Relaxed point defects in Sr11InSb9 (Iba2)

Each is one defect in a periodic cell, named by the atoms that it adds and removes. Nearby atoms may have rearranged, and its site needn't be the most stable one. Unless it was free, the lattice is the bulk crystal's, which may come from another functional.

Sb in place of one In atom (In3Sb37Sr44, charge +2), relaxed in r2SCAN+rVV10:
84
Lattice="-12.4231 0 0 0 -13.1304 0 0 0 17.5726" pbc="T T T"
Sr -11.547 -9.463 0.346
Sr -0.885 -3.68 0.346
Sr -5.313 -10.21 0.358
Sr -7.117 -2.928 0.36
Sr -8.495 -12.448 0.868
Sr -2.292 -7.262 0.883
Sr -10.148 -5.875 0.886
Sr -3.936 -0.693 0.869
Sb -10.863 -11.615 3.14
Sb -4.632 -8.078 3.083
Sb -7.806 -5.061 3.08
Sb -1.56 -1.516 3.143
Sb -5.808 -11.774 3.161
Sr -2.025 -10.781 3.183
Sr -8.188 -8.784 3.153
Sb -12.024 -7.94 3.199
Sb -0.409 -5.197 3.203
Sr -4.249 -4.358 3.15
Sr -10.412 -2.35 3.18
Sb -6.615 -1.37 3.166
In -6.219 -6.568 5.033
Sb -12.417 -0.004 5.047
Sr -8.529 -12.444 5.453
Sr -2.323 -7.373 5.461
Sr -10.112 -5.759 5.462
Sr -3.898 -0.697 5.46
Sr -5.269 -10.105 5.826
Sr -7.172 -3.036 5.829
Sr -11.324 -9.494 5.962
Sr -1.111 -3.638 5.96
Sb -8.069 -8.349 6.491
Sb -4.367 -4.787 6.489
Sb -2.074 -11.01 6.635
Sb -10.368 -2.109 6.627
Sb -0.005 -6.567 7.533
Sb -6.217 -0.009 7.511
Sb -3.928 -8.988 8.557
Sb -8.502 -4.164 8.564
Sr -0.007 -0.003 8.647
Sb -10.227 -10.834 8.696
Sb -2.209 -2.304 8.7
Sr -6.215 -6.573 8.791
Sr -7.127 -10.249 9.119
Sr -5.309 -2.9 9.123
Sr -0.823 -9.472 9.268
Sr -11.604 -3.655 9.264
Sr -3.948 -12.448 9.686
Sr -10.158 -7.277 9.67
Sr -2.27 -5.857 9.672
Sr -8.493 -0.694 9.68
Sb -7.777 -8.082 11.793
Sb -4.655 -5.074 11.792
Sb -1.608 -11.617 11.873
Sr -10.444 -10.891 11.922
Sr -4.204 -8.893 11.892
Sr -8.229 -4.249 11.894
Sr -1.988 -2.249 11.926
Sb -10.825 -1.523 11.879
Sb -6.626 -11.766 11.962
Sb -0.427 -7.927 12.018
Sb -12.003 -5.209 12.013
Sb -5.811 -1.383 11.962
In -6.218 -6.575 13.757
In -0.006 -0.002 13.807
Sr -3.915 -12.376 14.214
Sr -10.12 -7.34 14.197
Sr -2.315 -5.799 14.2
Sr -8.52 -0.765 14.217
Sr -7.334 -10.155 14.702
Sr -1.135 -9.566 14.718
Sr -11.3 -3.577 14.719
Sr -5.1 -2.988 14.704
Sb -10.602 -11.305 15.243
Sb -4.401 -8.387 15.214
Sb -8.031 -4.759 15.213
Sb -1.83 -1.833 15.246
Sb -0.006 -6.573 16.291
Sb -6.216 -0.007 16.295
Sb -2.203 -10.8 17.538
Sb -8.425 -8.937 17.536
Sr -6.215 -6.573 17.506
Sb -4.006 -4.207 17.533
Sb -10.227 -2.341 17.531
Sr 0 -0.001 17.5

Sb in place of one In atom (In3Sb37Sr44, charge -2), loosely relaxed in r2SCAN+rVV10:
84
Lattice="-12.4231 0 0 0 -13.1304 0 0 0 17.5726" pbc="T T T"
Sr -0.988 -3.672 0.34
Sr -5.308 -10.236 0.387
Sr -11.533 -9.486 0.352
Sr -7.146 -2.95 0.388
Sr -3.988 -0.748 0.848
Sr -8.468 -12.475 0.868
Sr -2.291 -7.321 0.895
Sr -10.19 -5.848 0.919
Sb -10.745 -11.558 2.95
Sb -1.768 -1.687 2.895
Sr -8.205 -8.868 3.131
Sb -4.622 -8.118 3.068
Sb -7.807 -5.069 3.053
Sr -4.18 -4.24 3.071
Sb -5.801 -11.772 3.197
Sr -1.873 -11.113 3.159
Sb -11.964 -7.952 3.194
Sb -0.454 -5.225 3.167
Sr -10.738 -2.145 3.159
Sb -6.644 -1.374 3.184
In -6.192 -6.563 4.96
Sb -11.97 -12.787 5.276
Sr -2.27 -7.386 5.403
Sr -10.135 -5.762 5.409
Sr -3.844 -0.707 5.387
Sr -8.549 -12.411 5.452
Sr -1.069 -3.479 5.848
Sr -5.128 -10.11 5.918
Sr -7.279 -3.034 5.897
Sr -11.293 -9.565 5.964
Sb -8.04 -8.359 6.447
Sb -4.349 -4.76 6.423
Sb -1.968 -11.056 6.473
Sb -10.387 -2.069 6.471
Sb -12.422 -6.541 7.525
Sb -6.191 -0.001 7.506
Sr -12.348 -13.076 8.538
Sr -6.206 -6.557 8.664
Sb -2.162 -2.277 8.684
Sb -10.227 -10.703 8.82
Sb -4.063 -8.88 8.8
Sb -8.355 -4.239 8.796
Sr -5.267 -2.918 9.14
Sr -7.127 -10.191 9.174
Sr -0.936 -9.444 9.172
Sr -11.49 -3.642 9.15
Sr -3.9 -12.381 9.628
Sr -10.141 -7.255 9.699
Sr -2.295 -5.852 9.662
Sr -8.476 -0.723 9.665
Sb -1.612 -11.584 11.885
Sb -7.825 -8.101 11.918
Sb -4.604 -5.038 11.895
Sr -8.146 -4.305 11.949
Sr -1.954 -2.258 11.889
Sb -10.82 -1.531 11.877
Sb -6.63 -11.767 11.98
Sr -10.481 -10.85 11.963
Sr -4.263 -8.818 11.957
Sb -0.449 -7.911 11.996
Sb -12.024 -5.178 11.983
Sb -5.783 -1.367 11.963
In -6.218 -6.57 13.839
In -0.015 -0.005 13.793
Sr -3.912 -12.366 14.205
Sr -10.14 -7.315 14.216
Sr -8.535 -0.772 14.203
Sr -2.339 -5.789 14.255
Sr -7.339 -10.164 14.708
Sr -1.137 -9.548 14.705
Sr -11.32 -3.584 14.712
Sr -5.119 -2.979 14.698
Sb -1.844 -1.841 15.207
Sb -10.619 -11.33 15.257
Sb -4.4 -8.414 15.273
Sb -8.064 -4.746 15.262
Sb -0.014 -6.587 16.303
Sb -6.229 -0.017 16.263
Sb -4.057 -4.337 17.406
Sb -2.209 -10.809 17.492
Sb -8.425 -8.94 17.497
Sb -10.247 -2.361 17.507
Sr -6.259 -6.605 17.557
Sr -0.047 -0.046 17.551

Sb in place of one In atom (In3Sb37Sr44, charge -4), loosely relaxed in r2SCAN+rVV10:
84
Lattice="-12.4231 0 0 0 -13.1304 0 0 0 17.5726" pbc="T T T"
Sr -6.219 -6.568 0.049
Sr -11.458 -9.481 0.343
Sr -0.968 -3.648 0.34
Sr -5.281 -10.204 0.398
Sr -7.14 -2.929 0.396
Sr -8.428 -12.451 0.842
Sr -3.995 -0.684 0.848
Sr -2.242 -7.334 0.935
Sr -10.185 -5.805 0.937
Sb -10.657 -11.483 2.807
Sb -1.759 -1.655 2.806
Sb -4.635 -8.081 3.036
Sb -7.795 -5.049 3.031
Sr -8.277 -8.941 3.075
Sr -4.147 -4.192 3.069
Sb -5.798 -11.775 3.173
Sr -1.596 -11.265 3.214
Sb -11.956 -7.937 3.183
Sb -0.466 -5.195 3.182
Sr -10.798 -1.901 3.204
Sb -6.625 -1.365 3.177
In -6.216 -6.563 4.924
Sr -2.262 -7.37 5.376
Sr -10.163 -5.764 5.378
Sr -8.77 -12.503 5.463
Sr -3.651 -0.622 5.462
Sb -0.02 -13.12 5.794
Sr -5.182 -10.09 5.866
Sr -11.405 -9.797 5.856
Sr -1.024 -3.333 5.853
Sr -7.25 -3.046 5.868
Sb -8.083 -8.349 6.413
Sb -4.344 -4.779 6.407
Sb -2.084 -10.938 6.49
Sb -10.353 -2.181 6.476
Sb -6.213 -0.001 7.437
Sb -0.002 -6.56 7.521
Sr -6.212 -6.561 8.604
Sb -10.242 -10.741 8.774
Sb -4.1 -8.867 8.813
Sb -8.331 -4.259 8.814
Sb -2.185 -2.394 8.774
Sr 0 -0.005 8.87
Sr -7.142 -10.203 9.129
Sr -0.948 -9.416 9.139
Sr -11.478 -3.702 9.135
Sr -5.286 -2.93 9.125
Sr -3.941 -12.361 9.599
Sr -2.305 -5.848 9.648
Sr -8.49 -0.762 9.597
Sr -10.124 -7.279 9.651
Sb -1.616 -11.582 11.859
Sr -10.448 -10.806 11.936
Sb -7.828 -8.099 11.914
Sb -4.598 -5.036 11.916
Sr -1.982 -2.32 11.936
Sb -10.812 -1.547 11.862
Sb -6.633 -11.765 11.953
Sr -4.281 -8.801 11.953
Sb -0.422 -7.929 12.001
Sb -12.003 -5.198 11.999
Sr -8.133 -4.332 11.952
Sb -5.786 -1.367 11.951
In -0.002 0.001 13.764
In -6.213 -6.568 13.868
Sr -3.893 -12.362 14.183
Sr -8.528 -0.764 14.174
Sr -10.092 -7.335 14.264
Sr -2.336 -5.795 14.269
Sr -7.312 -10.165 14.694
Sr -1.118 -9.546 14.72
Sr -11.307 -3.583 14.717
Sr -5.115 -2.969 14.696
Sb -10.597 -11.313 15.213
Sb -1.83 -1.818 15.211
Sb -4.376 -8.416 15.273
Sb -8.055 -4.72 15.275
Sb -6.212 -0.003 16.22
Sb 0 -6.569 16.305
Sb -8.388 -8.84 17.396
Sb -4.034 -4.309 17.388
Sb -2.18 -10.785 17.521
Sb -10.243 -2.354 17.516
Sr -12.422 -0.004 17.567

Sb in place of one In atom (In3Sb37Sr44, charge +1, atomic moments summing to 0.4 μB), relaxed in r2SCAN+rVV10:
84
Lattice="-12.4231 0 0 0 -13.1304 0 0 0 17.5726" pbc="T T T"
Sr -11.542 -9.465 0.339
Sr -0.89 -3.678 0.336
Sr -5.312 -10.212 0.366
Sr -7.116 -2.924 0.365
Sr -8.489 -12.443 0.868
Sr -2.296 -7.263 0.877
Sr -10.139 -5.881 0.874
Sr -3.941 -0.693 0.869
Sb -10.842 -11.588 3.087
Sb -4.626 -8.085 3.091
Sb -7.815 -5.053 3.085
Sr -10.388 -2.372 3.143
Sb -1.589 -1.561 3.086
Sb -5.807 -11.763 3.183
Sr -2.045 -10.767 3.155
Sr -8.175 -8.804 3.153
Sb -12.02 -7.941 3.191
Sb -0.41 -5.202 3.19
Sr -4.26 -4.333 3.152
Sb -6.621 -1.372 3.182
In -6.22 -6.567 5.033
Sb -12.417 -0.019 4.981
Sr -8.522 -12.42 5.44
Sr -3.908 -0.722 5.448
Sr -2.328 -7.373 5.47
Sr -10.111 -5.766 5.465
Sr -5.202 -10.118 5.895
Sr -11.326 -9.505 5.95
Sr -1.115 -3.642 5.946
Sr -7.241 -3.02 5.894
Sb -1.998 -11.096 6.523
Sb -8.064 -8.368 6.48
Sb -4.376 -4.767 6.481
Sb -10.456 -2.03 6.499
Sb -0.004 -6.568 7.531
Sb -6.219 -0.007 7.523
Sr -0.012 -13.128 8.6
Sb -10.233 -10.822 8.702
Sb -3.995 -8.933 8.678
Sb -8.435 -4.208 8.684
Sb -2.2 -2.317 8.699
Sr -6.216 -6.571 8.777
Sr -7.134 -10.225 9.154
Sr -0.882 -9.48 9.216
Sr -11.546 -3.648 9.21
Sr -5.3 -2.915 9.158
Sr -3.943 -12.427 9.684
Sr -10.152 -7.27 9.686
Sr -2.277 -5.865 9.685
Sr -8.496 -0.709 9.684
Sb -7.796 -8.09 11.849
Sb -4.63 -5.06 11.85
Sb -1.604 -11.612 11.875
Sr -10.462 -10.884 11.918
Sr -4.236 -8.859 11.918
Sr -8.193 -4.279 11.923
Sr -1.969 -2.253 11.917
Sb -10.829 -1.528 11.881
Sb -6.636 -11.767 11.977
Sb -0.425 -7.932 11.996
Sb -12.005 -5.204 11.991
Sb -5.794 -1.371 11.976
In -6.215 -6.573 13.798
In -0.006 -0.003 13.808
Sr -3.913 -12.373 14.208
Sr -10.127 -7.331 14.196
Sr -2.304 -5.808 14.198
Sr -8.521 -0.768 14.211
Sr -7.338 -10.151 14.705
Sr -1.132 -9.562 14.705
Sr -11.3 -3.581 14.701
Sr -5.095 -2.99 14.705
Sb -10.606 -11.309 15.244
Sb -4.392 -8.388 15.245
Sb -8.037 -4.755 15.245
Sb -1.827 -1.829 15.244
Sb -0.005 -6.574 16.292
Sb -6.216 -0.004 16.295
Sb -2.204 -10.805 17.515
Sb -8.418 -8.931 17.535
Sr -6.215 -6.571 17.523
Sb -4.01 -4.214 17.532
Sb -10.223 -2.336 17.502
Sr -0.003 -0.006 17.53

Sb in place of one In atom (In3Sb37Sr44, charge -1, atomic moments summing to 0.4 μB), relaxed in r2SCAN+rVV10:
84
Lattice="-12.4231 0 0 0 -13.1304 0 0 0 17.5726" pbc="T T T"
Sr -0.986 -3.672 0.349
Sr -5.309 -10.238 0.377
Sr -11.546 -9.487 0.357
Sr -7.149 -2.958 0.376
Sr -3.978 -0.752 0.844
Sr -8.482 -12.475 0.867
Sr -2.296 -7.32 0.891
Sr -10.192 -5.851 0.918
Sb -1.741 -1.658 2.924
Sb -10.794 -11.615 3
Sr -8.195 -8.843 3.138
Sb -4.617 -8.122 3.075
Sb -7.804 -5.073 3.055
Sr -4.171 -4.25 3.07
Sb -5.8 -11.778 3.182
Sr -1.9 -11.091 3.16
Sb -11.965 -7.96 3.207
Sb -0.448 -5.23 3.173
Sr -10.716 -2.166 3.165
Sb -6.648 -1.372 3.167
In -6.183 -6.56 4.97
Sb -11.928 -12.77 5.374
Sr -8.519 -12.398 5.444
Sr -2.266 -7.369 5.403
Sr -10.131 -5.771 5.409
Sr -3.856 -0.717 5.378
Sr -5.149 -10.118 5.88
Sr -1.074 -3.481 5.851
Sr -7.246 -3.034 5.855
Sr -11.264 -9.548 5.984
Sb -4.348 -4.76 6.431
Sb -1.949 -11.086 6.516
Sb -8.026 -8.35 6.457
Sb -10.379 -2.044 6.527
Sb -12.419 -6.535 7.522
Sb -6.186 -0.003 7.498
Sr -12.351 -13.077 8.667
Sb -4.016 -8.906 8.707
Sr -6.205 -6.553 8.718
Sb -8.402 -4.208 8.703
Sb -2.166 -2.279 8.685
Sb -10.218 -10.698 8.837
Sr -5.276 -2.903 9.118
Sr -7.116 -10.206 9.151
Sr -0.896 -9.434 9.198
Sr -11.531 -3.651 9.179
Sr -3.911 -12.401 9.642
Sr -2.288 -5.843 9.649
Sr -10.151 -7.26 9.693
Sr -8.467 -0.698 9.671
Sb -1.61 -11.589 11.878
Sr -4.241 -8.831 11.923
Sb -7.812 -8.086 11.879
Sb -4.628 -5.049 11.852
Sr -8.175 -4.282 11.914
Sr -1.972 -2.266 11.897
Sb -10.824 -1.524 11.865
Sb -6.627 -11.763 11.972
Sr -10.471 -10.845 11.978
Sb -0.456 -7.907 12.006
Sb -12.029 -5.181 11.992
Sb -5.791 -1.368 11.953
In -6.221 -6.569 13.813
In -0.018 -0.007 13.794
Sr -3.916 -12.368 14.203
Sr -10.14 -7.31 14.203
Sr -2.35 -5.785 14.249
Sr -8.542 -0.772 14.203
Sr -7.339 -10.16 14.703
Sr -1.139 -9.548 14.712
Sr -11.324 -3.583 14.717
Sr -5.126 -2.98 14.689
Sb -4.405 -8.413 15.249
Sb -8.065 -4.749 15.234
Sb -1.851 -1.846 15.209
Sb -10.62 -11.332 15.264
Sb -0.017 -6.589 16.299
Sb -6.234 -0.019 16.264
Sb -4.059 -4.328 17.409
Sb -2.21 -10.808 17.501
Sb -8.433 -8.962 17.514
Sr -6.265 -6.608 17.539
Sb -10.251 -2.363 17.514
Sr -0.057 -0.052 17.541

Sb in place of one In atom (In3Sb37Sr44, charge -3, atomic moments summing to 0.4 μB), loosely relaxed in r2SCAN+rVV10:
84
Lattice="-12.4231 0 0 0 -13.1304 0 0 0 17.5726" pbc="T T T"
Sr -6.237 -6.585 0.018
Sr -0.022 -0.023 0.014
Sr -0.976 -3.661 0.336
Sr -5.302 -10.22 0.392
Sr -11.493 -9.501 0.365
Sr -7.141 -2.934 0.386
Sr -3.996 -0.715 0.839
Sr -8.47 -12.451 0.874
Sr -2.269 -7.319 0.915
Sr -10.185 -5.83 0.922
Sb -1.76 -1.66 2.834
Sb -10.772 -11.583 2.915
Sb -7.806 -5.053 3.042
Sr -8.264 -8.925 3.102
Sb -4.627 -8.103 3.052
Sr -4.158 -4.21 3.068
Sb -5.809 -11.772 3.189
Sr -1.788 -11.131 3.169
Sb -11.968 -7.941 3.192
Sb -0.454 -5.203 3.176
Sr -10.727 -2.061 3.178
Sb -6.636 -1.37 3.178
In -6.203 -6.562 4.937
Sr -2.268 -7.358 5.394
Sr -10.148 -5.767 5.402
Sr -3.758 -0.644 5.408
Sr -8.664 -12.466 5.463
Sb -12.17 -13.01 5.567
Sr -1.005 -3.343 5.825
Sr -5.152 -10.098 5.897
Sr -11.355 -9.691 5.907
Sr -7.245 -3.045 5.884
Sb -8.063 -8.359 6.426
Sb -4.338 -4.761 6.414
Sb -2.019 -11 6.47
Sb -10.329 -2.137 6.503
Sb 0.001 -6.552 7.523
Sb -6.202 -0.002 7.469
Sr -6.207 -6.56 8.625
Sr -12.383 -13.103 8.721
Sb -2.171 -2.332 8.718
Sb -10.231 -10.712 8.801
Sb -4.082 -8.87 8.805
Sb -8.343 -4.257 8.802
Sr -0.944 -9.426 9.146
Sr -11.487 -3.683 9.146
Sr -5.277 -2.922 9.136
Sr -7.131 -10.198 9.152
Sr -3.915 -12.371 9.601
Sr -2.301 -5.851 9.65
Sr -8.481 -0.747 9.627
Sr -10.131 -7.269 9.674
Sb -1.613 -11.584 11.867
Sb -7.826 -8.1 11.917
Sb -4.599 -5.039 11.903
Sr -8.14 -4.324 11.947
Sr -1.97 -2.285 11.909
Sb -10.817 -1.536 11.865
Sb -6.631 -11.765 11.966
Sr -10.466 -10.826 11.952
Sr -4.273 -8.808 11.952
Sb -0.438 -7.924 11.998
Sb -12.02 -5.191 11.993
Sb -5.783 -1.365 11.958
In -0.008 0.001 13.78
In -6.214 -6.57 13.854
Sr -3.907 -12.364 14.191
Sr -10.114 -7.329 14.244
Sr -8.531 -0.766 14.186
Sr -2.335 -5.795 14.258
Sr -7.327 -10.164 14.702
Sr -1.124 -9.547 14.714
Sr -11.315 -3.583 14.711
Sr -5.115 -2.973 14.694
Sb -10.608 -11.32 15.237
Sb -1.836 -1.824 15.21
Sb -4.385 -8.414 15.274
Sb -8.058 -4.732 15.267
Sb -6.23 -0.002 16.247
Sb -0.008 -6.582 16.305
Sb -8.408 -8.886 17.445
Sb -4.045 -4.321 17.396
Sb -2.2 -10.793 17.497
Sb -10.244 -2.359 17.505

In in place of one Sr atom (In9Sb72Sr87, charge +1), relaxed in r2SCAN+rVV10:
168
Lattice="-12.4231 13.1304 0 -12.4231 -13.1304 0 -12.4231 0 17.5726" pbc="T T T"
Sr -6.212 -6.566 0.001
Sr -12.423 0.001 0.007
Sr -18.636 -6.565 0.055
Sr -11.508 -9.639 0.391
Sr -13.337 -3.647 0.375
Sr -19.622 -2.858 0.353
Sr -7.125 -2.928 0.384
Sr -17.721 2.926 0.383
Sr -5.222 2.857 0.352
Sr -11.509 3.646 0.377
Sr -13.335 9.639 0.391
Sr -14.672 -7.197 0.935
Sr -10.154 -5.905 0.892
Sr -3.894 -0.786 0.905
Sr -16.372 -0.697 0.885
Sr -8.472 0.696 0.887
Sr -20.949 0.785 0.908
Sr -14.692 5.903 0.891
Sr -10.175 7.195 0.936
Sr -14.329 -10.964 3.141
Sb -17.021 -8.118 3.058
Sb -20.25 -5.013 3.054
Sb -7.82 -5.047 3.088
Sr -16.676 -4.253 3.138
Sr -10.436 -2.291 3.139
Sr -22.937 -2.168 3.141
Sb -14.027 -1.525 3.08
Sb -10.818 1.525 3.077
Sr -14.41 2.292 3.139
Sr -8.17 4.255 3.139
Sb -17.027 5.049 3.09
Sb -12.011 -7.981 3.181
Sb -12.839 -5.227 3.186
Sb -19.081 -1.356 3.189
Sb -6.622 -1.376 3.201
Sb -18.223 1.376 3.203
Sb -5.764 1.355 3.19
Sb -23.215 1.569 3.204
Sr -20.62 4.275 3.164
Sb -12.007 5.226 3.185
Sb -12.833 7.981 3.184
Sr -16.649 8.856 3.164
Sb -14.051 11.562 3.207
In -18.635 -6.563 4.992
In -12.422 0 5.004
In -18.635 6.566 5.022
In -24.843 0 5.086
Sr -14.718 -7.36 5.418
Sr -22.548 -5.768 5.421
Sr -10.115 -5.803 5.432
Sr -16.328 -0.757 5.425
Sr -8.517 0.757 5.426
Sr -14.729 5.807 5.431
Sr -20.94 0.783 5.476
Sr -16.33 12.35 5.473
Sr -17.503 -10.154 5.921
Sr -13.541 -3.589 5.898
Sr -19.765 -2.976 5.92
Sr -7.333 -2.991 5.925
Sr -17.511 2.991 5.925
Sr -11.306 3.59 5.898
Sr -23.727 3.588 5.957
Sr -13.542 9.543 5.957
Sb -20.455 -8.382 6.442
Sb -16.814 -4.749 6.441
Sb -23.014 -1.827 6.485
Sb -10.602 -1.824 6.452
Sb -26.675 1.826 6.484
Sb -14.244 1.823 6.451
Sb -20.454 4.751 6.479
Sb -16.815 8.381 6.476
Sb -12.423 -6.572 7.513
Sb -18.629 -0.009 7.523
Sb -6.215 0.007 7.524
Sb -12.422 6.572 7.514
Sb -16.438 -8.899 8.724
Sb -20.83 -4.232 8.724
Sb -14.628 -2.341 8.686
Sr -12.423 0.002 8.741
Sb -22.644 2.338 8.747
Sb -10.217 2.344 8.686
Sb -16.436 4.23 8.727
Sb -20.833 8.904 8.728
Sr -18.633 -6.565 8.758
Sb -27.047 -2.343 8.75
Sr -24.847 -0.001 8.794
Sr -18.634 6.567 8.767
Sr -19.536 -10.208 9.146
Sr -11.521 -3.662 9.126
Sr -17.732 -2.922 9.149
Sr -13.326 3.662 9.126
Sr -23.935 -3.646 9.17
Sr -19.538 2.915 9.164
Sr -25.757 3.644 9.169
Sr -17.73 10.214 9.167
Sr -22.553 -7.254 9.657
Sr -14.715 -5.878 9.658
Sr -20.919 -0.71 9.677
Sr -8.5 -0.7 9.651
Sr -28.774 0.709 9.679
Sr -16.349 0.699 9.652
Sr -22.56 5.857 9.677
Sr -14.708 7.274 9.68
Sb -10.805 -1.567 11.842
Sb -14.042 1.567 11.836
Sr -22.848 -10.815 11.875
Sb -20.237 -8.09 11.878
Sb -17.032 -5.04 11.876
Sr -20.618 -4.283 11.932
Sr -26.821 -2.269 11.949
Sr -14.423 -2.316 11.876
Sb -23.243 -1.528 11.894
Sb -26.451 1.527 11.891
Sr -22.87 2.271 11.948
Sr -29.076 4.284 11.932
Sr -16.658 4.288 11.927
Sb -20.228 5.044 11.913
Sb -17.042 8.087 11.912
Sr -20.613 8.845 11.928
Sb -25.26 -7.933 11.964
Sb -24.426 -5.197 11.987
Sb -30.643 -1.358 11.987
Sb -18.208 -1.377 11.981
Sb -31.486 1.381 11.981
Sb -19.05 1.363 11.989
Sb -25.264 5.195 11.985
Sb -24.434 7.933 11.965
In -12.426 0.001 13.639
In -18.634 -6.565 13.811
In -24.846 0.001 13.824
In -18.636 6.566 13.831
Sr -22.545 -7.314 14.211
Sr -27.14 -5.787 14.233
Sr -20.937 -0.779 14.238
Sr -33.345 -0.741 14.169
Sr -16.346 0.744 14.17
Sr -28.755 0.782 14.241
Sr -22.553 5.79 14.23
Sr -27.15 7.315 14.214
Sr -25.973 -9.53 14.686
Sr -23.731 -3.586 14.717
Sr -29.945 -2.965 14.725
Sr -17.531 -2.997 14.72
Sr -32.162 2.997 14.72
Sr -19.748 2.967 14.726
Sr -25.961 3.586 14.716
Sr -23.721 9.53 14.686
Sb -23.049 -11.31 15.17
Sb -14.22 -1.82 15.174
Sb -20.459 -4.748 15.255
Sb -26.675 -1.819 15.265
Sb -23.017 1.82 15.264
Sb -29.233 4.745 15.255
Sb -16.791 4.738 15.269
Sb -20.479 8.392 15.269
Sb -24.852 -6.617 16.312
Sb -31.089 0.017 16.311
Sb -18.604 -0.018 16.311
Sb -24.839 6.615 16.312
In -12.421 0.001 16.909
Sb -35.214 -1.965 17.403
Sb -14.476 1.965 17.403
Sb -20.851 -8.906 17.514
Sb -28.885 -4.202 17.517
Sb -16.417 -4.227 17.514
Sb -22.653 -2.344 17.507
Sb -27.039 2.346 17.506
Sb -20.807 4.199 17.519
